Relaxed point defects in UIr2Si2 (I4/mmm)

Each is one defect in a periodic cell, named by the atoms that it adds and removes. Nearby atoms may have rearranged, and its site needn't be the most stable one. Unless it was free, the lattice is the bulk crystal's, which may come from another functional.

One interstitial H atom (HIr8Si8U4, net moment 0.1 μB), relaxed in r2SCAN with the lattice free:
21
Lattice="4.0699 4.0737 0 -8.1398 0 0 -20.3495 0 10.0317" pbc="T T T"
H -1.998 4.055 0.845
Si -1.998 1.95 1.224
Si -6.068 2.086 1.224
Ir -8.102 2.018 2.526
Ir -4.033 2.018 2.526
Ir -6.068 4.055 2.562
Ir -1.998 4.055 2.569
Si -8.091 4.055 3.852
Si -4.044 4.055 3.852
U -14.207 2.007 5.042
U -10.137 2.03 5.042
Si -16.238 4.055 6.24
Si -12.176 4.055 6.24
Ir -20.312 2.018 7.546
Ir -16.242 2.018 7.546
Ir -18.277 4.055 7.542
Ir -14.207 4.055 7.539
Si -22.347 2.025 8.851
Si -18.277 2.011 8.851
U -20.283 4.055 10.013
U -16.272 4.055 10.013
